Relaxed structures from a DFT study of these cases:
- butylsilane adsorbed on amorphous SiO2 with 4.1 OH per nm²
- the reaction O-H* + SiH3(nBu) → O-SiH2(nBu)* + H2 (SiH3(nBu) = butylsilane) on amorphous SiO2 with 4.1 OH per nm²

They can include metastable forms and reference structures, such as a clean host or a free molecule. Learned potentials proposed many of the starting structures, and made any amorphous part.

A slab (C4H24O60Si30), relaxed in r2SCAN+rVV10 with the first 34 atoms held:
118
Lattice="12.0481 0 0 -0.1842 12.0409 0 0 0 32.5" pbc="T T F"
H 6.495 8.504 6
H 1.397 2.37 6.221
H 5.891 4.253 6.189
H 11.44 11.547 6.236
O 0.269 11.59 6.618
O 0.771 2.226 6.933
O 8.161 3.645 7.092
H 10.634 4.226 7.212
Si 6.606 3.958 7.436
Si 6.571 8.685 7.449
Si 0.771 0.764 7.654
O 7.192 10.182 7.744
H 2.94 4.14 7.884
Si 9.444 3.98 8.027
O 5.941 2.668 8.148
O 7.549 7.546 8.092
O 5.076 8.57 8.086
O 2.237 0.405 8.21
O 6.488 5.182 8.481
O 9.145 0.083 8.704
O 11.695 0.874 8.784
O 9.067 5.368 8.81
O 3.884 10.753 8.875
O 9.703 2.679 8.951
Si 7.654 6.183 8.968
Si 7.948 10.878 9
Si 3.326 0.06 9.346
Si 10.2 1.178 9.301
Si 4.285 9.267 9.312
O 8.806 9.659 9.647
O 2.968 8.441 9.835
O 6.863 11.426 10.101
O 5.329 9.28 10.562
O 2.308 11.819 10.685
Si 3.013 4.29 9.328
O 3.011 5.887 9.453
O 4.472 1.164 9.661
Si 5.365 2.515 9.668
O 4.382 3.745 9.99
O 1.805 3.581 10.148
O 7.33 6.416 10.538
Si 2.854 7.016 10.564
O 6.535 2.627 10.8
O 10.36 1.101 10.903
Si 9.198 9.478 11.216
O 1.408 6.782 11.266
O 10.68 10.012 11.506
O 11.739 3.278 11.571
O 4.14 7.02 11.567
Si 1.309 3.306 11.668
O 9.008 7.964 11.714
Si 7.105 11.494 11.705
O 9.048 3.183 11.781
Si 10.457 2.364 11.922
Si 4.967 8.392 11.907
O 7.968 0.866 12.028
Si 7.611 2.438 12.002
Si 7.666 7.081 11.967
Si 2.02 0.274 12.146
O 8.174 10.362 12.104
O 1.96 1.911 12.219
O 0.348 11.773 12.403
O 6.412 7.99 12.487
O 1.731 4.572 12.626
Si 1.198 6.116 12.735
O 5.863 11.333 12.727
Si 11.42 10.573 12.828
O 3.978 9.238 12.856
O 7.958 6.056 13.176
O 2.797 11.61 13.246
O 11.741 6.108 13.349
O 10.719 1.826 13.415
O 0.195 9.298 13.386
O 7.112 2.766 13.505
O 1.978 7.183 13.694
O 10.353 11.226 13.89
Si 3.378 10.266 13.953
Si 1.171 8.444 14.367
Si 5.945 11.291 14.38
Si 10.274 0.702 14.478
H 3.617 3.73 14.502
H 8.017 10.452 14.483
Si 8.268 6.477 14.731
O 8.711 0.943 14.793
Si 11.226 6.563 14.843
O 9.745 7.174 14.755
O 6.193 0.747 14.948
Si 7.355 1.867 14.863
O 2.27 9.507 14.869
O 7.144 10.295 14.861
O 4.577 10.665 14.942
H 4.445 6.155 14.966
H 0.748 3.242 15.095
H 7.094 8.389 15.108
H 2.001 1.191 15.152
O 7.168 7.455 15.357
O 0.182 7.715 15.431
C 3.411 3.593 15.57
O 8.35 5.132 15.647
H 11.769 4.545 15.73
O 11.188 0.949 15.791
Si 1.886 2.534 15.765
O 11.13 5.267 15.824
H 9.259 4.941 15.938
H 2.288 5.423 15.902
H 4.282 3.08 15.991
H 7.536 3.721 16.049
C 4.363 5.929 16.036
O 7.279 2.784 16.165
C 3.217 4.95 16.254
H 5.306 5.449 16.321
H 11.039 0.42 16.577
H 3.225 7.691 16.589
H 4.974 7.926 16.635
C 4.175 7.211 16.832
H 1.523 2.391 17.198
H 3.077 4.797 17.331
H 4.168 7.003 17.905

A slab (C4H24O60Si30), relaxed in r2SCAN+rVV10 with the first 34 atoms held:
118
Lattice="12.0481 0 0 -0.1842 12.0409 0 0 0 32.5" pbc="T T F"
H 6.495 8.504 6
H 1.397 2.37 6.221
H 5.891 4.253 6.189
H 11.44 11.547 6.236
O 0.269 11.59 6.618
O 0.771 2.226 6.933
O 8.161 3.645 7.092
H 10.634 4.226 7.212
Si 6.606 3.958 7.436
Si 6.571 8.685 7.449
Si 0.771 0.764 7.654
O 7.192 10.182 7.744
H 2.94 4.14 7.884
Si 9.444 3.98 8.027
O 5.941 2.668 8.148
O 7.549 7.546 8.092
O 5.076 8.57 8.086
O 2.237 0.405 8.21
O 6.488 5.182 8.481
O 9.145 0.083 8.704
O 11.695 0.874 8.784
O 9.067 5.368 8.81
O 3.884 10.753 8.875
O 9.703 2.679 8.951
Si 7.654 6.183 8.968
Si 7.948 10.878 9
Si 3.326 0.06 9.346
Si 10.2 1.178 9.301
Si 4.285 9.267 9.312
O 8.806 9.659 9.647
O 2.968 8.441 9.835
O 6.863 11.426 10.101
O 5.329 9.28 10.562
O 2.308 11.819 10.685
Si 3.012 4.291 9.329
O 3.014 5.888 9.451
O 4.473 1.163 9.661
Si 5.365 2.515 9.668
O 4.38 3.743 9.991
O 1.802 3.587 10.153
O 7.329 6.416 10.538
Si 2.856 7.016 10.564
O 6.537 2.627 10.797
O 10.356 1.096 10.903
Si 9.2 9.478 11.216
O 1.411 6.778 11.267
O 10.684 10.008 11.501
O 11.74 3.266 11.583
O 4.142 7.02 11.567
Si 1.309 3.304 11.673
O 9.008 7.964 11.714
Si 7.105 11.492 11.705
O 9.05 3.178 11.786
Si 10.456 2.353 11.93
Si 4.966 8.393 11.908
O 7.96 0.865 12.037
Si 7.61 2.439 12.001
Si 7.665 7.083 11.966
Si 2.022 0.275 12.147
O 8.178 10.363 12.103
O 1.967 1.911 12.221
O 0.348 11.776 12.397
O 6.413 7.993 12.487
O 1.726 4.571 12.635
Si 1.196 6.116 12.736
O 5.862 11.325 12.726
Si 11.423 10.574 12.822
O 3.976 9.238 12.857
O 7.952 6.057 13.175
O 2.797 11.609 13.247
O 11.735 6.115 13.343
O 10.709 1.809 13.423
O 0.202 9.301 13.38
O 7.104 2.777 13.501
O 1.976 7.182 13.696
O 10.356 11.227 13.879
Si 3.377 10.265 13.955
Si 1.17 8.446 14.368
Si 5.942 11.293 14.379
Si 10.259 0.683 14.491
H 3.584 3.638 14.51
H 8.022 10.462 14.517
Si 8.259 6.481 14.729
O 8.704 0.964 14.809
Si 11.219 6.571 14.836
O 9.736 7.176 14.754
O 6.183 0.754 14.937
Si 7.341 1.878 14.858
O 2.272 9.504 14.872
O 7.139 10.302 14.87
O 4.576 10.666 14.942
H 4.491 6.047 15.008
H 1.924 1.128 15.141
H 0.691 3.19 15.085
H 7.083 8.391 15.112
O 7.154 7.455 15.354
O 0.177 7.717 15.427
C 3.357 3.516 15.576
O 8.341 5.137 15.647
H 11.781 4.561 15.713
O 11.138 0.79 15.845
Si 1.823 2.47 15.756
O 11.127 5.268 15.813
H 2.272 5.377 15.846
H 9.25 4.949 15.937
H 4.214 2.994 16.018
H 7.514 3.735 16.042
C 4.352 5.829 16.073
O 7.269 2.794 16.162
C 3.17 4.881 16.244
H 5.267 5.325 16.405
H 10.741 1.206 16.611
H 3.245 7.633 16.556
H 4.996 7.804 16.705
C 4.162 7.12 16.856
H 1.444 2.33 17.187
H 2.98 4.739 17.314
H 4.084 6.915 17.926

A slab (C4H24O60Si30), relaxed in r2SCAN+rVV10 with the first 34 atoms held:
118
Lattice="12.0481 0 0 -0.1842 12.0409 0 0 0 32.5" pbc="T T F"
H 6.495 8.504 6
H 1.397 2.37 6.221
H 5.891 4.253 6.189
H 11.44 11.547 6.236
O 0.269 11.59 6.618
O 0.771 2.226 6.933
O 8.161 3.645 7.092
H 10.634 4.226 7.212
Si 6.606 3.958 7.436
Si 6.571 8.685 7.449
Si 0.771 0.764 7.654
O 7.192 10.182 7.744
H 2.94 4.14 7.884
Si 9.444 3.98 8.027
O 5.941 2.668 8.148
O 7.549 7.546 8.092
O 5.076 8.57 8.086
O 2.237 0.405 8.21
O 6.488 5.182 8.481
O 9.145 0.083 8.704
O 11.695 0.874 8.784
O 9.067 5.368 8.81
O 3.884 10.753 8.875
O 9.703 2.679 8.951
Si 7.654 6.183 8.968
Si 7.948 10.878 9
Si 3.326 0.06 9.346
Si 10.2 1.178 9.301
Si 4.285 9.267 9.312
O 8.806 9.659 9.647
O 2.968 8.441 9.835
O 6.863 11.426 10.101
O 5.329 9.28 10.562
O 2.308 11.819 10.685
Si 3.019 4.294 9.328
O 3.016 5.889 9.451
O 4.471 1.164 9.66
Si 5.363 2.514 9.666
O 4.389 3.749 9.989
O 1.816 3.577 10.145
O 7.318 6.421 10.533
Si 2.848 7.016 10.565
O 6.53 2.61 10.805
O 10.342 1.096 10.904
Si 9.198 9.47 11.216
O 1.399 6.777 11.253
O 11.734 3.277 11.531
O 10.677 10.004 11.516
O 4.134 7.021 11.569
Si 1.303 3.308 11.661
O 8.999 7.958 11.711
Si 7.105 11.486 11.702
O 9.038 3.182 11.763
Si 10.454 2.374 11.905
Si 4.961 8.392 11.908
Si 7.61 2.436 11.999
Si 7.657 7.075 11.966
Si 2.009 0.274 12.146
O 7.951 0.858 12.073
O 8.176 10.358 12.103
O 1.946 1.911 12.222
O 0.333 11.78 12.396
O 6.407 7.989 12.493
O 1.703 4.575 12.623
Si 1.17 6.123 12.728
O 5.855 11.303 12.71
O 3.967 9.249 12.844
Si 11.405 10.584 12.839
O 7.951 6.028 13.15
O 11.719 6.133 13.339
O 2.773 11.616 13.267
O 10.72 1.856 13.401
O 0.186 9.327 13.417
O 7.125 2.779 13.513
O 1.963 7.192 13.676
O 10.32 11.258 13.874
Si 3.364 10.259 13.955
H 5.162 5.386 14.375
Si 1.157 8.441 14.378
H 8.019 10.359 14.414
Si 5.957 11.245 14.355
Si 10.322 0.729 14.485
Si 8.283 6.391 14.717
O 9.729 7.141 14.74
Si 7.369 1.852 14.839
O 7.159 10.266 14.843
O 6.235 0.712 14.913
O 8.789 1.079 14.897
Si 11.22 6.54 14.863
O 2.276 9.49 14.88
O 4.581 10.656 14.931
H 2.376 4.73 15.06
H 1.723 2.26 15.242
H 7.072 8.264 15.163
H 4.077 2.853 15.406
O 7.156 7.326 15.386
O 0.177 7.705 15.435
O 8.516 5.043 15.572
Si 4.534 5.745 15.676
H 4.222 7.194 15.706
O 11.304 0.786 15.762
H 7.836 4.388 15.811
O 11.273 5.252 15.837
C 3.019 4.671 15.942
H 3.391 0.479 16.003
H 10.385 4.897 16.008
H 11.552 1.639 16.126
O 7.197 2.815 16.143
C 2.194 2.263 16.233
C 3.393 3.208 16.191
H 1.746 0.156 16.56
C 2.584 0.849 16.638
H 6.334 2.814 16.568
H 2.425 5.054 16.778
H 5.508 5.422 16.757
H 1.454 2.673 16.932
H 3.937 3.128 17.142
H 2.946 0.825 17.669

A slab (C4H24O60Si30), relaxed in r2SCAN+rVV10 with the first 34 atoms held:
118
Lattice="12.0481 0 0 -0.1842 12.0409 0 0 0 32.5" pbc="T T F"
H 6.495 8.504 6
H 1.397 2.37 6.221
H 5.891 4.253 6.189
H 11.44 11.547 6.236
O 0.269 11.59 6.618
O 0.771 2.226 6.933
O 8.161 3.645 7.092
H 10.634 4.226 7.212
Si 6.606 3.958 7.436
Si 6.571 8.685 7.449
Si 0.771 0.764 7.654
O 7.192 10.182 7.744
H 2.94 4.14 7.884
Si 9.444 3.98 8.027
O 5.941 2.668 8.148
O 7.549 7.546 8.092
O 5.076 8.57 8.086
O 2.237 0.405 8.21
O 6.488 5.182 8.481
O 9.145 0.083 8.704
O 11.695 0.874 8.784
O 9.067 5.368 8.81
O 3.884 10.753 8.875
O 9.703 2.679 8.951
Si 7.654 6.183 8.968
Si 7.948 10.878 9
Si 3.326 0.06 9.346
Si 10.2 1.178 9.301
Si 4.285 9.267 9.312
O 8.806 9.659 9.647
O 2.968 8.441 9.835
O 6.863 11.426 10.101
O 5.329 9.28 10.562
O 2.308 11.819 10.685
Si 3.012 4.29 9.329
O 3.013 5.887 9.451
O 4.473 1.163 9.661
Si 5.366 2.514 9.668
O 4.381 3.743 9.991
O 1.802 3.586 10.152
O 7.33 6.417 10.538
Si 2.856 7.016 10.563
O 6.538 2.627 10.796
O 10.355 1.095 10.904
Si 9.201 9.478 11.215
O 1.411 6.779 11.266
O 10.685 10.009 11.501
O 11.74 3.264 11.581
O 4.142 7.019 11.565
Si 1.309 3.304 11.673
O 9.009 7.964 11.714
Si 7.105 11.491 11.705
O 9.049 3.176 11.787
Si 10.456 2.352 11.93
Si 4.967 8.392 11.907
O 7.959 0.865 12.039
Si 7.609 2.439 12.003
Si 7.666 7.083 11.965
Si 2.024 0.275 12.148
O 8.179 10.364 12.103
O 1.968 1.912 12.222
O 0.351 11.775 12.4
O 6.413 7.993 12.486
O 1.724 4.571 12.634
Si 1.196 6.117 12.735
O 5.862 11.322 12.726
Si 11.424 10.574 12.823
O 3.977 9.235 12.857
O 7.955 6.057 13.174
O 2.802 11.609 13.246
O 11.735 6.114 13.343
O 10.712 1.809 13.423
O 0.199 9.299 13.381
O 7.102 2.777 13.502
O 1.974 7.183 13.695
O 10.356 11.227 13.879
Si 3.379 10.263 13.955
Si 1.169 8.447 14.368
Si 5.944 11.29 14.379
Si 10.262 0.684 14.491
H 3.568 3.645 14.483
H 8.026 10.462 14.516
Si 8.26 6.48 14.728
O 8.708 0.971 14.811
Si 11.22 6.569 14.837
O 9.737 7.175 14.756
O 6.187 0.751 14.937
Si 7.341 1.878 14.859
H 4.382 6.08 14.905
O 2.271 9.506 14.871
O 7.143 10.3 14.869
O 4.579 10.662 14.942
H 1.936 1.123 15.148
H 0.702 3.183 15.106
H 7.09 8.393 15.115
O 7.156 7.455 15.352
O 0.177 7.717 15.428
C 3.371 3.517 15.554
O 8.34 5.136 15.645
H 11.786 4.561 15.712
O 11.142 0.782 15.845
Si 1.844 2.465 15.762
O 11.13 5.266 15.813
H 9.249 4.948 15.938
H 2.251 5.348 15.888
H 4.242 3.002 15.972
H 7.51 3.733 16.046
C 4.324 5.863 15.979
O 7.26 2.793 16.163
C 3.187 4.88 16.229
H 5.276 5.393 16.25
H 4.906 7.886 16.521
H 10.765 1.234 16.601
H 3.164 7.598 16.569
C 4.141 7.151 16.768
H 1.483 2.326 17.198
H 3.067 4.738 17.309
H 4.195 6.959 17.842

A slab (C4H24O60Si30), relaxed in r2SCAN+rVV10 with the first 34 atoms held:
118
Lattice="12.0481 0 0 -0.1842 12.0409 0 0 0 32.5" pbc="T T F"
H 6.495 8.504 6
H 1.397 2.37 6.221
H 5.891 4.253 6.189
H 11.44 11.547 6.236
O 0.269 11.59 6.618
O 0.771 2.226 6.933
O 8.161 3.645 7.092
H 10.634 4.226 7.212
Si 6.606 3.958 7.436
Si 6.571 8.685 7.449
Si 0.771 0.764 7.654
O 7.192 10.182 7.744
H 2.94 4.14 7.884
Si 9.444 3.98 8.027
O 5.941 2.668 8.148
O 7.549 7.546 8.092
O 5.076 8.57 8.086
O 2.237 0.405 8.21
O 6.488 5.182 8.481
O 9.145 0.083 8.704
O 11.695 0.874 8.784
O 9.067 5.368 8.81
O 3.884 10.753 8.875
O 9.703 2.679 8.951
Si 7.654 6.183 8.968
Si 7.948 10.878 9
Si 3.326 0.06 9.346
Si 10.2 1.178 9.301
Si 4.285 9.267 9.312
O 8.806 9.659 9.647
O 2.968 8.441 9.835
O 6.863 11.426 10.101
O 5.329 9.28 10.562
O 2.308 11.819 10.685
Si 3.016 4.293 9.33
O 3.013 5.89 9.449
O 4.47 1.165 9.662
Si 5.367 2.515 9.669
O 4.385 3.747 9.989
O 1.811 3.59 10.161
O 7.329 6.419 10.537
Si 2.854 7.016 10.564
O 6.535 2.625 10.8
O 10.356 1.097 10.903
Si 9.199 9.479 11.215
O 1.408 6.772 11.266
O 10.682 10.014 11.505
O 11.737 3.273 11.566
O 4.139 7.022 11.566
Si 1.305 3.309 11.676
O 9.009 7.965 11.713
Si 7.107 11.492 11.706
O 9.046 3.179 11.783
Si 10.454 2.36 11.924
Si 4.967 8.392 11.907
O 7.961 0.865 12.038
Si 7.608 2.439 12.007
Si 7.666 7.082 11.965
Si 2.022 0.278 12.143
O 8.18 10.364 12.103
O 1.958 1.913 12.229
O 0.352 11.778 12.408
O 6.413 7.991 12.488
O 1.708 4.57 12.651
Si 1.189 6.121 12.739
O 5.865 11.319 12.728
O 3.972 9.244 12.848
Si 11.417 10.581 12.827
O 7.963 6.052 13.167
O 2.797 11.622 13.254
O 10.724 1.82 13.413
O 11.736 6.128 13.366
O 0.198 9.309 13.386
O 7.106 2.774 13.507
O 1.975 7.194 13.688
O 10.364 11.239 13.895
Si 3.386 10.271 13.95
H 4.824 5.568 14.204
Si 1.177 8.459 14.366
Si 5.957 11.285 14.381
Si 10.273 0.71 14.499
H 8.041 10.474 14.569
Si 8.267 6.457 14.725
O 8.72 0.984 14.812
H 3.177 3.028 14.842
O 9.737 7.169 14.76
O 6.2 0.742 14.94
Si 7.347 1.879 14.869
Si 11.228 6.592 14.859
O 2.276 9.52 14.871
O 7.146 10.286 14.872
O 4.584 10.663 14.939
H 7.077 8.357 15.122
H 2.099 0.662 15.375
H 2.042 5.115 15.43
O 7.15 7.419 15.355
O 0.191 7.739 15.439
O 8.362 5.104 15.623
Si 4.409 5.824 15.61
H 4.14 7.273 15.789
O 11.072 0.901 15.886
C 3.118 3.292 15.905
O 11.143 5.315 15.869
H 11.993 0.635 15.953
C 2.892 4.799 16.047
H 9.255 4.919 15.954
H 7.485 3.725 16.069
H 11.941 4.856 16.148
H 1.048 2.751 16.178
O 7.221 2.79 16.171
H 4.087 3.015 16.338
C 2.235 0.965 16.417
H 5.499 5.399 16.521
C 2.029 2.466 16.583
H 3.25 0.673 16.695
H 1.56 0.382 17.052
H 2.631 5.041 17.085
H 2.007 2.719 17.648

A slab (C4H24O60Si30), relaxed in r2SCAN+rVV10 with the first 34 atoms held:
118
Lattice="12.0481 0 0 -0.1842 12.0409 0 0 0 32.5" pbc="T T F"
H 6.495 8.504 6
H 1.397 2.37 6.221
H 5.891 4.253 6.189
H 11.44 11.547 6.236
O 0.269 11.59 6.618
O 0.771 2.226 6.933
O 8.161 3.645 7.092
H 10.634 4.226 7.212
Si 6.606 3.958 7.436
Si 6.571 8.685 7.449
Si 0.771 0.764 7.654
O 7.192 10.182 7.744
H 2.94 4.14 7.884
Si 9.444 3.98 8.027
O 5.941 2.668 8.148
O 7.549 7.546 8.092
O 5.076 8.57 8.086
O 2.237 0.405 8.21
O 6.488 5.182 8.481
O 9.145 0.083 8.704
O 11.695 0.874 8.784
O 9.067 5.368 8.81
O 3.884 10.753 8.875
O 9.703 2.679 8.951
Si 7.654 6.183 8.968
Si 7.948 10.878 9
Si 3.326 0.06 9.346
Si 10.2 1.178 9.301
Si 4.285 9.267 9.312
O 8.806 9.659 9.647
O 2.968 8.441 9.835
O 6.863 11.426 10.101
O 5.329 9.28 10.562
O 2.308 11.819 10.685
Si 3.013 4.295 9.33
O 3.013 5.892 9.46
O 4.472 1.163 9.66
Si 5.365 2.514 9.67
O 4.381 3.744 9.99
O 1.8 3.601 10.153
O 7.319 6.423 10.534
Si 2.848 7.021 10.571
O 6.527 2.621 10.812
O 10.345 1.092 10.903
Si 9.201 9.471 11.212
O 1.401 6.793 11.272
O 10.688 9.998 11.48
O 11.723 3.271 11.553
O 4.13 7.027 11.581
Si 1.291 3.315 11.667
O 9 7.96 11.719
Si 7.108 11.486 11.704
O 9.039 3.174 11.788
Si 10.449 2.354 11.923
Si 4.958 8.401 11.911
O 7.958 0.858 12.046
Si 7.603 2.432 12.016
Si 7.653 7.082 11.964
Si 2.018 0.291 12.141
O 8.185 10.361 12.103
O 1.953 1.925 12.214
O 0.342 11.793 12.37
O 6.403 7.992 12.496
O 1.674 4.584 12.639
Si 1.163 6.134 12.74
O 5.868 11.306 12.726
O 3.959 9.257 12.842
Si 11.435 10.577 12.79
O 7.936 6.034 13.157
O 11.701 6.166 13.348
O 0.243 9.316 13.325
O 2.785 11.639 13.261
O 10.726 1.811 13.41
O 7.115 2.754 13.526
O 1.957 7.182 13.71
Si 3.375 10.285 13.949
O 10.366 11.21 13.855
H 4.177 5.11 14.039
H 4.066 2.633 14.412
Si 1.176 8.476 14.355
Si 5.967 11.252 14.377
Si 10.306 0.668 14.474
H 8.016 10.346 14.458
Si 8.25 6.414 14.717
O 8.762 0.966 14.828
H 2.561 3.419 14.833
Si 11.205 6.638 14.843
O 9.695 7.171 14.75
Si 7.38 1.844 14.875
O 2.277 9.523 14.873
O 7.143 10.233 14.854
O 4.585 10.657 14.934
O 6.24 0.704 14.952
C 4.291 4.693 15.045
C 3.61 3.321 15.136
H 5.37 4.587 15.208
H 6.986 8.238 15.173
O 7.1 7.302 15.394
O 0.141 7.808 15.413
O 8.416 5.041 15.581
O 11.248 0.72 15.786
H 3.513 0.628 15.903
O 11.195 5.368 15.872
H 3.924 7.341 15.888
H 9.304 4.925 15.953
H 7.565 3.675 16.076
H 1.953 1.383 16.231
O 7.281 2.747 16.188
H -0.028 5.166 16.325
Si 3.643 5.94 16.286
H 11.088 1.396 16.446
H 2.153 5.789 16.39
C 3.666 2.69 16.522
C 2.994 1.325 16.562
H 4.71 2.604 16.84
H 3.181 3.357 17.247
H 3.005 0.899 17.567
H 4.184 5.723 17.65

A slab (C4H22O60Si30), relaxed in r2SCAN+rVV10 with the first 34 atoms held:
116
Lattice="12.0481 0 0 -0.1842 12.0409 0 0 0 32.5" pbc="T T F"
H 6.495 8.504 6
H 1.397 2.37 6.221
H 5.891 4.253 6.189
H 11.44 11.547 6.236
O 0.269 11.59 6.618
O 0.771 2.226 6.933
O 8.161 3.645 7.092
H 10.634 4.226 7.212
Si 6.606 3.958 7.436
Si 6.571 8.685 7.449
Si 0.771 0.764 7.654
O 7.192 10.182 7.744
H 2.94 4.14 7.884
Si 9.444 3.98 8.027
O 5.941 2.668 8.148
O 7.549 7.546 8.092
O 5.076 8.57 8.086
O 2.237 0.405 8.21
O 6.488 5.182 8.481
O 9.145 0.083 8.704
O 11.695 0.874 8.784
O 9.067 5.368 8.81
O 3.884 10.753 8.875
O 9.703 2.679 8.951
Si 7.654 6.183 8.968
Si 7.948 10.878 9
Si 3.326 0.06 9.346
Si 10.2 1.178 9.301
Si 4.285 9.267 9.312
O 8.806 9.659 9.647
O 2.968 8.441 9.835
O 6.863 11.426 10.101
O 5.329 9.28 10.562
O 2.308 11.819 10.685
Si 3.019 4.286 9.325
O 3.016 5.882 9.462
O 4.471 1.163 9.66
Si 5.363 2.513 9.663
O 4.388 3.747 9.992
O 1.814 3.551 10.122
O 7.331 6.411 10.538
Si 2.851 7.018 10.564
O 6.536 2.626 10.788
O 10.361 1.101 10.901
O 1.395 6.791 11.246
Si 9.175 9.491 11.223
O 11.752 3.277 11.543
O 10.648 10.039 11.517
Si 1.32 3.288 11.645
O 4.125 7.031 11.583
O 9.056 3.202 11.721
O 9.022 7.966 11.687
Si 7.09 11.509 11.713
Si 10.46 2.382 11.897
Si 4.978 8.389 11.917
O 7.979 0.876 12.024
Si 7.632 2.45 11.967
Si 7.699 7.073 11.961
Si 1.99 0.263 12.137
O 8.125 10.346 12.106
O 1.957 1.897 12.214
O 0.306 11.794 12.365
O 6.416 7.942 12.499
O 1.757 4.563 12.581
Si 1.169 6.085 12.69
O 5.839 11.418 12.744
Si 11.396 10.595 12.832
O 4.025 9.242 12.9
O 8.062 6.04 13.145
O 11.706 6.028 13.28
O 2.714 11.564 13.257
O 10.684 1.875 13.404
O 0.18 9.325 13.388
O 7.157 2.817 13.471
O 1.91 7.142 13.697
O 10.361 11.262 13.905
Si 3.339 10.245 13.975
H 5.002 4.562 14.188
H 3.719 2.372 14.397
Si 1.089 8.406 14.363
Si 5.881 11.418 14.402
Si 10.301 0.733 14.479
Si 8.381 6.494 14.69
O 8.728 0.954 14.809
Si 7.421 1.942 14.836
H 3.647 5.484 14.783
O 8.404 8.093 14.847
H 7.648 8.698 14.795
H 2.316 3.288 14.898
Si 11.431 6.195 14.9
O 2.252 9.421 14.874
O 7.07 10.447 14.94
O 4.508 10.779 14.945
H 7.965 10.802 14.894
O 6.192 0.886 14.961
C 4.533 4.926 15.112
O 9.858 6.013 15.134
C 3.196 2.758 15.279
H 5.492 7.513 15.339
O 0.041 7.642 15.361
O 7.287 5.74 15.634
H 2.09 0.921 15.65
O 0.1 4.995 15.729
O 11.237 0.854 15.787
H 7.498 3.899 15.931
Si 5.689 6.151 15.906
C 4.108 3.746 15.997
O 7.521 2.94 16.085
H 0.942 5.178 16.148
C 2.765 1.603 16.171
H 11.327 1.712 16.207
H 4.989 3.212 16.369
H 3.629 1.027 16.51
H 3.599 4.126 16.893
H 2.24 1.967 17.059
H 5.498 6.197 17.376

A slab (C4H22O60Si30), relaxed in r2SCAN+rVV10 with the first 34 atoms held:
116
Lattice="12.0481 0 0 -0.1842 12.0409 0 0 0 32.5" pbc="T T F"
H 6.495 8.504 6
H 1.397 2.37 6.221
H 5.891 4.253 6.189
H 11.44 11.547 6.236
O 0.269 11.59 6.618
O 0.771 2.226 6.933
O 8.161 3.645 7.092
H 10.634 4.226 7.212
Si 6.606 3.958 7.436
Si 6.571 8.685 7.449
Si 0.771 0.764 7.654
O 7.192 10.182 7.744
H 2.94 4.14 7.884
Si 9.444 3.98 8.027
O 5.941 2.668 8.148
O 7.549 7.546 8.092
O 5.076 8.57 8.086
O 2.237 0.405 8.21
O 6.488 5.182 8.481
O 9.145 0.083 8.704
O 11.695 0.874 8.784
O 9.067 5.368 8.81
O 3.884 10.753 8.875
O 9.703 2.679 8.951
Si 7.654 6.183 8.968
Si 7.948 10.878 9
Si 3.326 0.06 9.346
Si 10.2 1.178 9.301
Si 4.285 9.267 9.312
O 8.806 9.659 9.647
O 2.968 8.441 9.835
O 6.863 11.426 10.101
O 5.329 9.28 10.562
O 2.308 11.819 10.685
Si 3.023 4.289 9.323
O 3.029 5.885 9.455
O 4.471 1.163 9.66
Si 5.364 2.513 9.663
O 4.389 3.746 9.992
O 1.815 3.557 10.12
O 7.333 6.413 10.538
Si 2.853 7.016 10.561
O 6.538 2.626 10.786
O 10.362 1.105 10.902
O 1.397 6.777 11.236
Si 9.17 9.494 11.225
O 11.755 3.28 11.538
O 10.64 10.049 11.524
Si 1.325 3.292 11.643
O 4.125 7.031 11.582
O 9.056 3.205 11.724
O 9.02 7.97 11.692
Si 7.087 11.513 11.712
Si 10.462 2.389 11.892
Si 4.977 8.389 11.917
O 7.983 0.877 12.018
Si 7.632 2.451 11.966
Si 7.697 7.074 11.963
Si 1.99 0.265 12.136
O 8.119 10.349 12.11
O 1.959 1.899 12.209
O 0.302 11.805 12.364
O 6.414 7.942 12.5
O 1.758 4.561 12.584
Si 1.171 6.083 12.688
O 5.834 11.43 12.74
Si 11.397 10.604 12.834
O 4.025 9.244 12.9
O 8.06 6.037 13.144
O 11.704 6.027 13.271
O 2.707 11.561 13.257
O 10.69 1.89 13.404
O 0.18 9.339 13.392
O 7.154 2.812 13.471
O 1.909 7.156 13.677
O 10.369 11.275 13.919
Si 3.335 10.243 13.976
H 4.982 4.556 14.198
H 3.718 2.359 14.395
Si 1.086 8.403 14.36
Si 5.874 11.417 14.398
Si 10.293 0.755 14.473
Si 8.374 6.479 14.694
O 8.717 0.938 14.795
Si 7.414 1.937 14.836
H 3.628 5.466 14.828
H 7.614 8.664 14.818
H 7.964 10.747 14.778
H 2.316 3.272 14.919
Si 11.434 6.191 14.894
O 8.385 8.078 14.864
O 2.246 9.423 14.876
O 7.062 10.439 14.924
O 4.502 10.78 14.945
O 6.186 0.882 14.965
C 4.522 4.908 15.132
O 9.856 6.006 15.131
C 3.198 2.735 15.284
O 0.027 7.643 15.345
H 5.49 7.494 15.388
H 2.098 0.894 15.642
O 7.283 5.714 15.63
O 0.207 5.077 15.734
O 11.225 1.07 15.758
H 11.916 4.179 15.771
H 7.495 3.89 15.936
Si 5.684 6.12 15.93
C 4.107 3.72 16.011
O 7.533 2.93 16.085
C 2.776 1.57 16.168
H 4.99 3.187 16.379
H 11.212 0.486 16.518
H 3.643 0.991 16.493
H 3.588 4.095 16.9
H 2.257 1.927 17.061
H 5.522 6.144 17.403
